Relaxed structures from a DFT study of the aqueous equilibrium [GeCl3(OH)2]⁻ + H2O ⇌ [GeCl3(OH)3]²⁻ + H⁺

They can include metastable forms and fragments. Learned potentials proposed many of the starting structures.

A dissolved species (3 Cl, 1 Ge, 3 H and 3 O atoms, charge -2, singlet), relaxed in B3LYP-D4 in a continuum of water:
10
pbc="F F F"
Ge -0.027 0.017 0.026
Cl -0.668 2.373 0.103
Cl 0.12 0.077 2.467
Cl -2.394 -0.535 0.283
O 1.781 0.452 -0.017
O 0.316 -1.811 -0.004
O -0.19 0.11 -1.825
H 2.078 0.591 0.895
H -0.523 -2.276 0.128
H -0.494 1 -2.057

A dissolved species (3 Cl, 1 Ge, 3 H and 3 O atoms, charge -2, singlet), relaxed in B3LYP-D4 in a continuum of water:
10
pbc="F F F"
Ge 0.127 0.028 -0.183
Cl -1.612 1.37 -1.294
Cl -0.812 -1.952 -1.324
Cl 1.504 0.356 -2.095
O -1.105 -0.19 1.211
O 0.908 1.543 0.57
O 1.357 -1.119 0.613
H 0.364 1.783 1.335
H -1.949 0.185 0.919
H 1.216 -2.005 0.247

A dissolved species with 12 outer waters (3 Cl, 1 Ge, 27 H and 15 O atoms, charge -2, singlet), relaxed in B3LYP-D4 in a continuum of water:
46
pbc="F F F"
Ge -1.023 0.739 0.49
Cl -3.317 1.024 1.415
Cl -1.547 2.555 -1.141
Cl -0.318 2.432 1.934
O 0.679 0.566 -0.237
O -0.735 -0.547 1.798
O -1.701 -0.443 -0.78
H 0.6 0.39 -1.197
H -1.233 -0.332 2.599
H -2.678 -0.469 -0.849
O 0.835 4.671 -0.589
H 0.071 4.066 -0.701
H 0.933 5.101 -1.452
O 0.521 -2.932 1.594
H 1.313 -2.594 1.115
H 0.03 -2.093 1.779
O -1.092 -3.084 -0.655
H -1.279 -2.108 -0.696
H -0.556 -3.178 0.169
O 2.589 2.487 -0.297
H 1.88 1.796 -0.237
H 2.087 3.328 -0.368
O -3.749 -3.555 -0.148
H -2.778 -3.494 -0.334
H -4.082 -4.234 -0.753
O 0.03 -0.336 -2.926
H 0.508 -1.183 -2.78
H -0.749 -0.404 -2.328
O 4.753 -0.65 1.251
H 4.588 0.299 1.486
H 4.902 -1.096 2.098
O 1.277 -2.756 -2.17
H 0.44 -3.009 -1.719
H 1.822 -2.385 -1.441
O 4.192 1.97 1.801
H 3.605 2.237 1.041
H 4.973 2.539 1.73
O -4.51 -0.973 -0.841
H -4.311 -1.902 -0.573
H -4.532 -0.47 -0.008
O 2.408 -1.547 0.093
H 1.819 -0.754 0.068
H 3.257 -1.242 0.493
O -3.478 4.221 0.849
H -2.837 3.997 0.147
H -3.608 3.35 1.27
